Relaxed structures from a DFT study of these cases:
- H2 adsorbed on a full inhibitor layer of bis(dimethylamino)dimethylsilane (bound by SiMe2(NMe2)2 → SiC6H17N2* + ½ H2; 0.7 per nm²) on bare Co(0001)
- the reaction C6H17N2Si* + H2 → SiMe2(NMe2)2 + H* at a full inhibitor layer of bis(dimethylamino)dimethylsilane (bound by SiMe2(NMe2)2 → SiC6H17N2* + ½ H2; 0.7 per nm²) on bare Co(0001)

They can include metastable forms and reference structures, such as a clean host or a free molecule. Learned potentials proposed many of the starting structures, and made any amorphous part.

A slab (C6Co112H17N2Si, net moment 200.2 μB), relaxed in r2SCAN+rVV10 with the first 56 atoms held:
138
Lattice="13.0347 0 0 -6.5174 11.2884 0 0 0 27.5" pbc="T T F"
Co 3.724 0.537 6
Co 10.242 0.537 6
Co -0.466 1.344 6
Co 6.052 1.344 6
Co 1.862 2.15 6
Co 8.38 2.15 6
Co 4.19 2.957 6
Co 10.707 2.957 6
Co 0 3.763 6
Co 6.517 3.763 6
Co 2.328 4.569 6
Co 8.845 4.569 6
Co -1.862 5.375 6
Co 4.655 5.375 6
Co 0.465 6.182 6
Co 6.983 6.182 6
Co -3.724 6.988 6
Co 2.793 6.988 6
Co -1.397 7.794 6
Co 5.121 7.794 6
Co 0.931 8.601 6
Co 7.448 8.601 6
Co -3.259 9.407 6
Co 3.259 9.407 6
Co -0.931 10.213 6
Co 5.586 10.213 6
Co -5.121 11.02 6
Co 1.397 11.02 6
Co 5.121 0.269 8.001
Co 11.638 0.269 8.001
Co 0.931 1.075 8.001
Co 7.448 1.075 8.001
Co 3.259 1.881 8.001
Co 9.776 1.881 8.001
Co -0.931 2.688 8.001
Co 5.586 2.688 8.001
Co 1.397 3.494 8.001
Co 7.914 3.494 8.001
Co 3.724 4.3 8.001
Co 10.242 4.3 8.001
Co -0.465 5.107 8.001
Co 6.052 5.107 8.001
Co 1.862 5.913 8.001
Co 8.38 5.913 8.001
Co -2.328 6.719 8.001
Co 4.19 6.719 8.001
Co 0 7.526 8.001
Co 6.517 7.526 8.001
Co -4.19 8.332 8.001
Co 2.328 8.332 8.001
Co -1.862 9.138 8.001
Co 4.655 9.138 8.001
Co 0.466 9.945 8.001
Co 6.983 9.945 8.001
Co -3.724 10.751 8.001
Co 2.793 10.751 8.001
Co 6.515 3.772 10.045
Co 8.844 4.586 10.03
Co 7.457 8.599 10.046
Co -5.1 11.02 10.031
Co 3.74 0.548 10.052
Co 10.27 0.568 10.14
Co -0.47 1.333 10.082
Co 6.064 1.357 10.056
Co 1.869 2.172 10.059
Co 8.412 2.152 10.084
Co 10.7 2.948 10.083
Co 4.199 2.968 10.061
Co 0.006 3.767 10.074
Co 2.322 4.57 10.086
Co -1.838 5.382 10.058
Co 4.652 5.385 10.06
Co 0.469 6.177 10.086
Co 6.98 6.191 10.059
Co -3.712 6.995 10.051
Co 2.796 6.994 10.062
Co -1.381 7.806 10.058
Co 5.127 7.804 10.058
Co 0.94 8.605 10.063
Co -3.242 9.408 10.057
Co 3.267 9.417 10.054
Co -0.917 10.223 10.062
Co 5.584 10.243 10.084
Co 1.41 11.03 10.052
Co 0.989 1.05 11.922
Co 7.883 3.52 11.941
Co 10.211 4.352 11.922
Co 7.014 9.918 11.941
Co 5.134 0.274 11.987
Co 7.45 1.08 11.974
Co 3.284 1.889 11.976
Co -0.923 2.694 11.98
Co 5.592 2.695 11.988
Co 3.714 4.304 11.992
Co 6.042 5.12 11.984
Co 1.874 5.926 11.998
Co 8.369 5.94 11.962
Co -2.317 6.743 11.974
Co 4.192 6.719 11.989
Co 0.009 7.519 11.993
Co 6.515 7.534 11.99
Co -4.173 8.333 11.984
Co 2.33 8.341 11.985
Co -1.841 9.143 11.99
Co 4.658 9.138 11.975
Co 0.479 9.951 11.983
Co -3.689 10.745 11.961
Co 2.805 10.762 11.976
Co 1.391 3.476 12.073
Co -0.481 5.097 12.072
Co 11.702 0.264 12.189
Co 9.764 1.943 12.19
C -0.337 3.366 13.811
H 0.684 3.205 14.205
H -0.641 4.355 14.205
N 12.08 0.412 14.343
H 1.101 1.024 14.267
N 9.859 2.341 14.343
H 10.174 4.463 14.262
H 8.485 3.952 14.396
H -5.683 10.568 14.395
C 0.469 0.256 14.73
H 8.937 0.452 14.681
Si 11.605 2.108 14.696
C 9.504 3.729 14.727
H 3.823 10.517 14.673
H 7.884 1.841 14.84
H 5.349 9.676 14.846
C 4.836 10.619 15.049
C 8.891 1.471 15.051
H 0.591 0.314 15.819
H 9.548 3.861 15.816
H 9.051 1.487 16.136
H 4.82 10.783 16.135
C -1.21 2.362 16.546
H -0.163 2.232 16.825
H -1.479 3.383 16.824
H 11.229 1.682 17.161

A slab (C6Co112H19N2Si, net moment 200 μB), relaxed in r2SCAN+rVV10 with the first 56 atoms held:
140
Lattice="13.0347 0 0 -6.5174 11.2884 0 0 0 27.5" pbc="T T F"
Co 3.724 0.537 6
Co 10.242 0.537 6
Co -0.466 1.344 6
Co 6.052 1.344 6
Co 1.862 2.15 6
Co 8.38 2.15 6
Co 4.19 2.957 6
Co 10.707 2.957 6
Co 0 3.763 6
Co 6.517 3.763 6
Co 2.328 4.569 6
Co 8.845 4.569 6
Co -1.862 5.375 6
Co 4.655 5.375 6
Co 0.465 6.182 6
Co 6.983 6.182 6
Co -3.724 6.988 6
Co 2.793 6.988 6
Co -1.397 7.794 6
Co 5.121 7.794 6
Co 0.931 8.601 6
Co 7.448 8.601 6
Co -3.259 9.407 6
Co 3.259 9.407 6
Co -0.931 10.213 6
Co 5.586 10.213 6
Co -5.121 11.02 6
Co 1.397 11.02 6
Co 5.121 0.269 8.001
Co 11.638 0.269 8.001
Co 0.931 1.075 8.001
Co 7.448 1.075 8.001
Co 3.259 1.881 8.001
Co 9.776 1.881 8.001
Co -0.931 2.688 8.001
Co 5.586 2.688 8.001
Co 1.397 3.494 8.001
Co 7.914 3.494 8.001
Co 3.724 4.3 8.001
Co 10.242 4.3 8.001
Co -0.465 5.107 8.001
Co 6.052 5.107 8.001
Co 1.862 5.913 8.001
Co 8.38 5.913 8.001
Co -2.328 6.719 8.001
Co 4.19 6.719 8.001
Co 0 7.526 8.001
Co 6.517 7.526 8.001
Co -4.19 8.332 8.001
Co 2.328 8.332 8.001
Co -1.862 9.138 8.001
Co 4.655 9.138 8.001
Co 0.466 9.945 8.001
Co 6.983 9.945 8.001
Co -3.724 10.751 8.001
Co 2.793 10.751 8.001
Co 10.255 0.548 10.045
Co 8.386 2.158 10.05
Co 6.986 6.186 10.049
Co -3.719 6.998 10.047
Co 3.734 0.545 10.055
Co -0.447 1.364 10.093
Co 6.06 1.353 10.058
Co 1.857 2.152 10.097
Co 4.196 2.962 10.058
Co 10.719 2.988 10.108
Co 0.01 3.769 10.073
Co 6.524 3.774 10.052
Co 2.329 4.569 10.067
Co 8.879 4.568 10.092
Co -1.871 5.364 10.103
Co 4.659 5.383 10.062
Co 0.467 6.189 10.05
Co 2.802 6.998 10.054
Co -1.388 7.8 10.052
Co 5.128 7.801 10.061
Co 0.942 8.611 10.061
Co 7.455 8.608 10.054
Co -3.251 9.415 10.054
Co 3.268 9.415 10.059
Co -0.92 10.221 10.059
Co 5.594 10.22 10.056
Co -5.119 11.042 10.074
Co 1.405 11.027 10.059
Co 5.133 0.271 11.981
Co 11.639 0.276 11.97
Co 7.45 1.077 11.979
Co 3.281 1.883 11.984
Co 9.779 1.869 11.955
Co 5.588 2.69 11.982
Co 1.417 3.503 12.036
Co 7.899 3.49 11.968
Co 3.729 4.304 11.983
Co -0.445 5.144 11.992
Co 6.055 5.111 11.983
Co 1.892 5.947 11.962
Co 8.367 5.933 11.956
Co -2.327 6.742 11.964
Co 4.2 6.723 11.989
Co 0.007 7.537 11.975
Co 6.515 7.525 11.984
Co -4.188 8.34 11.973
Co 2.334 8.347 11.987
Co -1.847 9.146 11.983
Co 4.658 9.14 11.982
Co 6.979 9.923 11.972
Co 0.475 9.951 11.989
Co -3.695 10.737 11.969
Co 2.794 10.752 11.977
Co 0.955 1.031 12.101
Co -0.922 2.72 12.058
Co 10.203 4.306 12.228
H 1.426 1.132 13.649
H 0.601 0.839 13.666
C -0.117 3.821 13.667
H -0.138 4.945 13.815
H 0.886 3.552 14.066
H 10.678 1.16 14.358
N 10.17 4.335 14.41
H -3.637 6.303 14.528
H 8.776 2.738 14.59
H 8.067 4.359 14.611
H -1.871 6.218 14.563
C 8.917 3.758 14.95
C -2.786 5.729 14.909
Si -1.399 3.397 14.952
C 11.153 1.619 15.23
H 12.051 1.039 15.457
H 0.642 5.317 15.682
H 8.92 3.758 16.049
H -2.806 5.755 16.006
H 10.465 1.503 16.07
N -0.813 3.996 16.462
C 0.1 5.116 16.605
H -0.422 6.038 16.9
H 0.844 4.897 17.381
H 10.91 2.837 17.64
C -1.448 3.685 17.73
H -2.025 4.538 18.117
H -0.695 3.432 18.486

A slab (C6Co112H19N2Si, net moment 200 μB), relaxed in r2SCAN+rVV10 with the first 56 atoms held:
140
Lattice="13.0347 0 0 -6.5174 11.2884 0 0 0 27.5" pbc="T T F"
Co 3.724 0.537 6
Co 10.242 0.537 6
Co -0.466 1.344 6
Co 6.052 1.344 6
Co 1.862 2.15 6
Co 8.38 2.15 6
Co 4.19 2.957 6
Co 10.707 2.957 6
Co 0 3.763 6
Co 6.517 3.763 6
Co 2.328 4.569 6
Co 8.845 4.569 6
Co -1.862 5.375 6
Co 4.655 5.375 6
Co 0.465 6.182 6
Co 6.983 6.182 6
Co -3.724 6.988 6
Co 2.793 6.988 6
Co -1.397 7.794 6
Co 5.121 7.794 6
Co 0.931 8.601 6
Co 7.448 8.601 6
Co -3.259 9.407 6
Co 3.259 9.407 6
Co -0.931 10.213 6
Co 5.586 10.213 6
Co -5.121 11.02 6
Co 1.397 11.02 6
Co 5.121 0.269 8.001
Co 11.638 0.269 8.001
Co 0.931 1.075 8.001
Co 7.448 1.075 8.001
Co 3.259 1.881 8.001
Co 9.776 1.881 8.001
Co -0.931 2.688 8.001
Co 5.586 2.688 8.001
Co 1.397 3.494 8.001
Co 7.914 3.494 8.001
Co 3.724 4.3 8.001
Co 10.242 4.3 8.001
Co -0.465 5.107 8.001
Co 6.052 5.107 8.001
Co 1.862 5.913 8.001
Co 8.38 5.913 8.001
Co -2.328 6.719 8.001
Co 4.19 6.719 8.001
Co 0 7.526 8.001
Co 6.517 7.526 8.001
Co -4.19 8.332 8.001
Co 2.328 8.332 8.001
Co -1.862 9.138 8.001
Co 4.655 9.138 8.001
Co 0.466 9.945 8.001
Co 6.983 9.945 8.001
Co -3.724 10.751 8.001
Co 2.793 10.751 8.001
Co 10.257 0.549 10.042
Co 0.466 6.19 10.046
Co -3.72 6.997 10.05
Co 3.733 0.544 10.057
Co -0.448 1.365 10.099
Co 6.059 1.353 10.059
Co 1.857 2.15 10.099
Co 8.387 2.159 10.051
Co 4.196 2.962 10.058
Co 10.721 2.988 10.111
Co 0.008 3.768 10.075
Co 6.526 3.773 10.054
Co 2.33 4.568 10.064
Co 8.88 4.567 10.095
Co -1.873 5.364 10.106
Co 4.661 5.382 10.062
Co 6.988 6.184 10.05
Co 2.804 6.997 10.052
Co -1.39 7.8 10.051
Co 5.13 7.799 10.06
Co 0.942 8.611 10.059
Co 7.456 8.608 10.054
Co -3.252 9.417 10.054
Co 3.268 9.413 10.052
Co -0.921 10.221 10.058
Co 5.595 10.22 10.054
Co -5.12 11.043 10.076
Co 1.402 11.028 10.053
Co 5.131 0.272 11.982
Co 11.635 0.273 11.969
Co 7.449 1.078 11.978
Co 3.281 1.883 11.985
Co 9.78 1.87 11.953
Co 5.59 2.69 11.983
Co 1.422 3.508 12.03
Co 7.903 3.49 11.976
Co 3.732 4.305 11.98
Co 6.058 5.109 11.986
Co -0.441 5.152 11.988
Co 1.894 5.949 11.956
Co 8.368 5.929 11.959
Co -2.327 6.744 11.968
Co 4.202 6.721 11.988
Co 0.007 7.542 11.972
Co 6.517 7.524 11.985
Co -4.188 8.341 11.973
Co 2.334 8.346 11.985
Co -1.849 9.148 11.981
Co 4.658 9.136 11.976
Co 6.979 9.922 11.97
Co 0.472 9.952 11.987
Co -3.7 10.741 11.974
Co 2.788 10.745 11.956
Co 0.952 1.036 12.11
Co -0.921 2.727 12.079
Co 10.205 4.301 12.239
H 0.531 0.949 13.674
H 1.394 1.095 13.671
C -0.088 3.855 13.654
H -0.064 4.985 13.799
H 0.918 3.567 14.041
H 9.988 1.338 14.176
H 9.363 6.3 14.449
H 11.258 0.147 14.478
N 10.209 4.365 14.485
H -1.906 6.295 14.506
H 8.779 2.797 14.705
H 8.125 4.431 14.768
C -2.803 5.796 14.882
C 10.633 0.924 14.956
Si -1.307 3.539 15.044
C 8.968 3.803 15.07
N 11.423 1.942 15.602
H 9.98 0.415 15.679
H -2.844 5.911 15.972
H 9.016 3.786 16.166
H -0.127 0.584 16.267
H -0.475 5.525 16.28
C -0.605 4.468 16.516
C 12.223 1.345 16.665
H 0.387 4.088 16.77
H -0.224 2.089 17.195
H 11.569 0.85 17.393
H -1.232 4.394 17.408

A slab (C6Co112H17N2Si, net moment 200 μB), relaxed in r2SCAN+rVV10 with the first 56 atoms held:
138
Lattice="13.0347 0 0 -6.5174 11.2884 0 0 0 27.5" pbc="T T F"
Co 3.724 0.537 6
Co 10.242 0.537 6
Co -0.466 1.344 6
Co 6.052 1.344 6
Co 1.862 2.15 6
Co 8.38 2.15 6
Co 4.19 2.957 6
Co 10.707 2.957 6
Co 0 3.763 6
Co 6.517 3.763 6
Co 2.328 4.569 6
Co 8.845 4.569 6
Co -1.862 5.375 6
Co 4.655 5.375 6
Co 0.465 6.182 6
Co 6.983 6.182 6
Co -3.724 6.988 6
Co 2.793 6.988 6
Co -1.397 7.794 6
Co 5.121 7.794 6
Co 0.931 8.601 6
Co 7.448 8.601 6
Co -3.259 9.407 6
Co 3.259 9.407 6
Co -0.931 10.213 6
Co 5.586 10.213 6
Co -5.121 11.02 6
Co 1.397 11.02 6
Co 5.121 0.269 8.001
Co 11.638 0.269 8.001
Co 0.931 1.075 8.001
Co 7.448 1.075 8.001
Co 3.259 1.881 8.001
Co 9.776 1.881 8.001
Co -0.931 2.688 8.001
Co 5.586 2.688 8.001
Co 1.397 3.494 8.001
Co 7.914 3.494 8.001
Co 3.724 4.3 8.001
Co 10.242 4.3 8.001
Co -0.465 5.107 8.001
Co 6.052 5.107 8.001
Co 1.862 5.913 8.001
Co 8.38 5.913 8.001
Co -2.328 6.719 8.001
Co 4.19 6.719 8.001
Co 0 7.526 8.001
Co 6.517 7.526 8.001
Co -4.19 8.332 8.001
Co 2.328 8.332 8.001
Co -1.862 9.138 8.001
Co 4.655 9.138 8.001
Co 0.466 9.945 8.001
Co 6.983 9.945 8.001
Co -3.724 10.751 8.001
Co 2.793 10.751 8.001
Co 3.732 0.544 10.059
Co 10.254 0.545 10.067
Co -0.469 1.36 10.089
Co 6.06 1.352 10.064
Co 1.867 2.166 10.066
Co 8.39 2.158 10.058
Co 4.2 2.964 10.062
Co 10.726 2.966 10.083
Co 0.005 3.765 10.093
Co 6.525 3.771 10.061
Co 2.329 4.57 10.07
Co 8.856 4.575 10.057
Co -1.847 5.381 10.069
Co 4.661 5.382 10.06
Co 0.467 6.183 10.068
Co 6.987 6.189 10.06
Co -3.718 6.995 10.055
Co 2.799 6.995 10.056
Co -1.389 7.805 10.059
Co 5.129 7.801 10.058
Co 0.938 8.608 10.06
Co 7.456 8.607 10.06
Co -3.251 9.414 10.063
Co 3.264 9.413 10.056
Co -0.924 10.222 10.063
Co 5.593 10.227 10.064
Co -5.113 11.03 10.053
Co 1.402 11.028 10.058
Co 5.13 0.273 11.99
Co 11.644 0.259 12.018
Co 0.95 1.058 11.966
Co 7.452 1.081 11.989
Co 3.274 1.884 11.98
Co 9.781 1.886 11.981
Co 5.591 2.691 11.991
Co 1.421 3.491 12.041
Co 7.909 3.495 11.98
Co 3.731 4.304 11.983
Co 10.216 4.313 11.981
Co -0.467 5.131 12.037
Co 6.056 5.11 11.988
Co 1.885 5.939 11.97
Co 8.374 5.928 11.974
Co -2.325 6.737 11.973
Co 4.199 6.718 11.985
Co 0.003 7.533 11.982
Co 6.52 7.53 11.988
Co -4.182 8.336 11.987
Co 2.329 8.342 11.985
Co -1.856 9.147 11.99
Co 4.656 9.126 11.97
Co 6.993 9.938 11.975
Co 0.468 9.951 11.988
Co -3.711 10.753 11.983
Co 2.784 10.751 11.973
Co -0.924 2.702 12.095
C -0.04 3.729 13.682
H 1.066 3.658 13.909
H -0.257 4.806 13.942
H 5.534 10.982 13.921
H -2.505 4.788 14.261
H 1.348 0.136 14.652
H 10.729 0.626 14.713
H 8.993 4.088 14.788
C 11.709 0.183 14.884
C 10.024 4.297 15.103
N -0.377 1.146 15.347
Si -0.64 2.85 15.262
N 10.703 3.079 15.485
C 0.934 0.571 15.578
H 5.092 10.626 15.578
H 1.635 1.324 15.936
H 9.98 5.032 15.922
H 9.028 2.098 16.298
H -5.638 11.055 16.321
H 1.458 3.578 16.458
C 10.029 2.43 16.6
C 0.38 3.632 16.625
H 0.122 4.693 16.699
H 10.591 1.559 16.938
H 9.912 3.112 17.454
H 0.164 3.168 17.591

A slab (C6Co112H17N2Si, net moment 200.1 μB), relaxed in r2SCAN+rVV10 with the first 56 atoms held:
138
Lattice="13.0347 0 0 -6.5174 11.2884 0 0 0 27.5" pbc="T T F"
Co 3.724 0.537 6
Co 10.242 0.537 6
Co -0.466 1.344 6
Co 6.052 1.344 6
Co 1.862 2.15 6
Co 8.38 2.15 6
Co 4.19 2.957 6
Co 10.707 2.957 6
Co 0 3.763 6
Co 6.517 3.763 6
Co 2.328 4.569 6
Co 8.845 4.569 6
Co -1.862 5.375 6
Co 4.655 5.375 6
Co 0.465 6.182 6
Co 6.983 6.182 6
Co -3.724 6.988 6
Co 2.793 6.988 6
Co -1.397 7.794 6
Co 5.121 7.794 6
Co 0.931 8.601 6
Co 7.448 8.601 6
Co -3.259 9.407 6
Co 3.259 9.407 6
Co -0.931 10.213 6
Co 5.586 10.213 6
Co -5.121 11.02 6
Co 1.397 11.02 6
Co 5.121 0.269 8.001
Co 11.638 0.269 8.001
Co 0.931 1.075 8.001
Co 7.448 1.075 8.001
Co 3.259 1.881 8.001
Co 9.776 1.881 8.001
Co -0.931 2.688 8.001
Co 5.586 2.688 8.001
Co 1.397 3.494 8.001
Co 7.914 3.494 8.001
Co 3.724 4.3 8.001
Co 10.242 4.3 8.001
Co -0.465 5.107 8.001
Co 6.052 5.107 8.001
Co 1.862 5.913 8.001
Co 8.38 5.913 8.001
Co -2.328 6.719 8.001
Co 4.19 6.719 8.001
Co 0 7.526 8.001
Co 6.517 7.526 8.001
Co -4.19 8.332 8.001
Co 2.328 8.332 8.001
Co -1.862 9.138 8.001
Co 4.655 9.138 8.001
Co 0.466 9.945 8.001
Co 6.983 9.945 8.001
Co -3.724 10.751 8.001
Co 2.793 10.751 8.001
Co 10.252 0.545 10.047
Co 8.385 2.156 10.048
Co 6.988 6.187 10.05
Co -3.718 6.999 10.047
Co 3.73 0.544 10.06
Co -0.464 1.365 10.067
Co 6.057 1.351 10.06
Co 1.868 2.163 10.071
Co 4.199 2.964 10.061
Co 10.717 2.989 10.113
Co 0.012 3.766 10.077
Co 6.526 3.773 10.053
Co 2.331 4.57 10.072
Co 8.879 4.569 10.091
Co -1.869 5.362 10.107
Co 4.661 5.383 10.063
Co 0.467 6.187 10.053
Co 2.802 6.997 10.055
Co -1.388 7.8 10.053
Co 5.13 7.802 10.064
Co 0.942 8.609 10.061
Co 7.454 8.608 10.062
Co -3.25 9.416 10.062
Co 3.27 9.414 10.06
Co -0.922 10.221 10.061
Co 5.596 10.222 10.061
Co -5.114 11.028 10.057
Co 1.404 11.025 10.059
Co 5.128 0.272 11.988
Co 11.644 0.279 11.972
Co 0.94 1.048 11.972
Co 7.449 1.074 11.977
Co 3.269 1.881 11.984
Co 9.778 1.866 11.955
Co 5.585 2.69 11.985
Co 1.42 3.48 12.048
Co 7.901 3.488 11.968
Co 3.73 4.304 11.986
Co -0.441 5.139 11.999
Co 6.059 5.112 11.984
Co 1.893 5.941 11.964
Co 8.373 5.931 11.957
Co -2.325 6.739 11.967
Co 4.203 6.723 11.989
Co 0.005 7.535 11.977
Co 6.521 7.531 11.989
Co -4.188 8.342 11.979
Co 2.334 8.344 11.987
Co 4.661 9.141 11.988
Co -1.853 9.15 11.986
Co 0.472 9.95 11.989
Co 6.984 9.943 11.989
Co -3.714 10.753 11.988
Co 2.797 10.75 11.977
Co -0.91 2.699 12.058
Co 10.209 4.295 12.232
C -0.093 3.791 13.664
H -0.112 4.917 13.811
H 0.905 3.512 14.072
H 10.639 1.135 14.392
N 10.175 4.27 14.409
H 9.348 6.213 14.548
H 8.826 2.635 14.586
H 8.069 4.234 14.587
H -1.918 6.175 14.569
Si -1.374 3.353 14.945
C 8.933 3.661 14.939
C -2.817 5.661 14.92
H 12.172 0.993 15.241
C 11.237 1.561 15.202
H 0.682 5.252 15.697
H 8.924 3.67 16.037
H -2.828 5.679 16.017
H 10.702 1.386 16.138
N -0.809 3.963 16.457
C 0.132 5.057 16.616
H -0.37 5.989 16.915
H 0.865 4.814 17.393
H 10.841 2.862 17.606
C -1.474 3.671 17.714
H -2.013 4.55 18.1
H -0.746 3.373 18.478

A slab (Co112H, net moment 200.2 μB), relaxed in r2SCAN+rVV10 with the first 56 atoms held:
113
Lattice="13.0347 0 0 -6.5174 11.2884 0 0 0 27.5" pbc="T T F"
Co 3.724 0.537 6
Co 10.242 0.537 6
Co -0.466 1.344 6
Co 6.052 1.344 6
Co 1.862 2.15 6
Co 8.38 2.15 6
Co 4.19 2.957 6
Co 10.707 2.957 6
Co 0 3.763 6
Co 6.517 3.763 6
Co 2.328 4.569 6
Co 8.845 4.569 6
Co -1.862 5.375 6
Co 4.655 5.375 6
Co 0.465 6.182 6
Co 6.983 6.182 6
Co -3.724 6.988 6
Co 2.793 6.988 6
Co -1.397 7.794 6
Co 5.121 7.794 6
Co 0.931 8.601 6
Co 7.448 8.601 6
Co -3.259 9.407 6
Co 3.259 9.407 6
Co -0.931 10.213 6
Co 5.586 10.213 6
Co -5.121 11.02 6
Co 1.397 11.02 6
Co 5.121 0.269 8.001
Co 11.638 0.269 8.001
Co 0.931 1.075 8.001
Co 7.448 1.075 8.001
Co 3.259 1.881 8.001
Co 9.776 1.881 8.001
Co -0.931 2.688 8.001
Co 5.586 2.688 8.001
Co 1.397 3.494 8.001
Co 7.914 3.494 8.001
Co 3.724 4.3 8.001
Co 10.242 4.3 8.001
Co -0.465 5.107 8.001
Co 6.052 5.107 8.001
Co 1.862 5.913 8.001
Co 8.38 5.913 8.001
Co -2.328 6.719 8.001
Co 4.19 6.719 8.001
Co 0 7.526 8.001
Co 6.517 7.526 8.001
Co -4.19 8.332 8.001
Co 2.328 8.332 8.001
Co -1.862 9.138 8.001
Co 4.655 9.138 8.001
Co 0.466 9.945 8.001
Co 6.983 9.945 8.001
Co -3.724 10.751 8.001
Co 2.793 10.751 8.001
Co 10.25 0.545 10.061
Co 3.73 0.55 10.072
Co -0.452 1.35 10.072
Co 6.06 1.351 10.061
Co 1.869 2.157 10.063
Co 8.388 2.158 10.064
Co 4.193 2.959 10.072
Co 10.719 2.963 10.062
Co 0.014 3.768 10.072
Co 6.524 3.77 10.062
Co 2.331 4.572 10.072
Co 8.852 4.577 10.064
Co -1.854 5.381 10.062
Co 4.66 5.379 10.061
Co 0.472 6.189 10.061
Co 6.991 6.189 10.064
Co -3.716 6.995 10.063
Co 2.801 6.993 10.062
Co -1.389 7.801 10.063
Co 5.129 7.801 10.064
Co 0.938 8.607 10.063
Co 7.457 8.608 10.061
Co -3.253 9.419 10.061
Co 3.266 9.414 10.062
Co -0.925 10.221 10.061
Co 5.593 10.219 10.062
Co -5.115 11.032 10.073
Co 1.405 11.027 10.062
Co 5.124 0.274 11.984
Co 11.645 0.274 11.985
Co 0.931 1.073 12.031
Co 7.452 1.079 11.988
Co 3.268 1.885 12.031
Co 9.779 1.883 11.988
Co -0.94 2.694 11.99
Co 5.589 2.69 11.985
Co 1.401 3.503 12.031
Co 7.92 3.499 11.987
Co 3.739 4.316 11.989
Co 10.245 4.308 11.987
Co -0.458 5.109 11.985
Co 6.06 5.11 11.986
Co 1.866 5.915 11.985
Co 8.384 5.916 11.989
Co -2.323 6.724 11.987
Co 4.195 6.727 11.986
Co 0.006 7.528 11.987
Co 6.522 7.529 11.988
Co -4.187 8.334 11.987
Co 2.334 8.337 11.987
Co -1.853 9.141 11.986
Co 4.66 9.144 11.987
Co 0.471 9.948 11.987
Co 6.988 9.952 11.985
Co -3.714 10.741 11.99
Co 2.796 10.755 11.986
H 1.865 2.152 13.048

A slab (Co112H, net moment 200.1 μB), relaxed in r2SCAN+rVV10 with the first 56 atoms held:
113
Lattice="13.0347 0 0 -6.5174 11.2884 0 0 0 27.5" pbc="T T F"
Co 3.724 0.538 6
Co 10.242 0.538 6
Co -0.466 1.344 6
Co 6.052 1.344 6
Co 1.862 2.15 6
Co 8.38 2.15 6
Co 4.19 2.956 6
Co 10.707 2.956 6
Co 0 3.763 6
Co 6.517 3.763 6
Co 2.328 4.569 6
Co 8.845 4.569 6
Co -1.862 5.375 6
Co 4.655 5.375 6
Co 0.466 6.182 6
Co 6.983 6.182 6
Co -3.724 6.988 6
Co 2.793 6.988 6
Co -1.397 7.794 6
Co 5.121 7.794 6
Co 0.931 8.601 6
Co 7.448 8.601 6
Co -3.259 9.407 6
Co 3.259 9.407 6
Co -0.931 10.213 6
Co 5.586 10.213 6
Co -5.121 11.02 6
Co 1.397 11.02 6
Co 5.121 0.269 8.001
Co 11.638 0.269 8.001
Co 0.931 1.075 8.001
Co 7.448 1.075 8.001
Co 3.259 1.881 8.001
Co 9.776 1.881 8.001
Co -0.931 2.688 8.001
Co 5.586 2.688 8.001
Co 1.397 3.494 8.001
Co 7.914 3.494 8.001
Co 3.724 4.3 8.001
Co 10.242 4.3 8.001
Co -0.466 5.107 8.001
Co 6.052 5.107 8.001
Co 1.862 5.913 8.001
Co 8.38 5.913 8.001
Co -2.328 6.719 8.001
Co 4.19 6.719 8.001
Co 0 7.526 8.001
Co 6.517 7.526 8.001
Co -4.19 8.332 8.001
Co 2.328 8.332 8.001
Co -1.862 9.138 8.001
Co 4.655 9.138 8.001
Co 0.466 9.945 8.001
Co 6.983 9.945 8.001
Co -3.724 10.751 8.001
Co 2.793 10.751 8.001
Co 3.728 0.549 10.072
Co 10.248 0.544 10.062
Co -0.459 1.348 10.062
Co 6.058 1.351 10.062
Co 1.868 2.155 10.071
Co 8.387 2.156 10.063
Co 4.195 2.962 10.071
Co 10.716 2.963 10.062
Co 0.013 3.767 10.072
Co 6.523 3.767 10.062
Co 2.334 4.574 10.071
Co 8.853 4.575 10.063
Co -1.854 5.381 10.061
Co 4.657 5.376 10.071
Co 0.473 6.187 10.062
Co 6.988 6.186 10.061
Co -3.718 6.994 10.063
Co 2.798 6.993 10.062
Co -1.392 7.801 10.063
Co 5.126 7.798 10.062
Co 0.936 8.607 10.063
Co 7.455 8.605 10.063
Co -3.254 9.414 10.061
Co 3.265 9.412 10.061
Co -0.926 10.221 10.061
Co 5.592 10.217 10.063
Co -5.116 11.026 10.062
Co 1.402 11.025 10.061
Co 5.121 0.272 11.985
Co 11.639 0.272 11.986
Co 0.925 1.066 11.988
Co 7.453 1.076 11.986
Co 3.263 1.879 12.026
Co 9.779 1.884 11.987
Co -0.926 2.692 11.985
Co 5.604 2.688 11.989
Co 1.395 3.497 12.026
Co 7.92 3.499 11.986
Co 3.732 4.308 12.025
Co 10.25 4.303 11.987
Co -0.461 5.107 11.985
Co 6.054 5.11 11.985
Co 1.861 5.929 11.988
Co 8.385 5.915 11.987
Co -2.325 6.725 11.987
Co 4.194 6.72 11.985
Co 0.001 7.53 11.987
Co 6.519 7.525 11.987
Co -4.187 8.333 11.987
Co 2.333 8.337 11.986
Co -1.86 9.144 11.987
Co 4.659 9.143 11.986
Co 0.471 9.947 11.987
Co 6.987 9.944 11.986
Co -3.72 10.756 11.985
Co 2.797 10.754 11.986
H 2.8 3.23 13.01
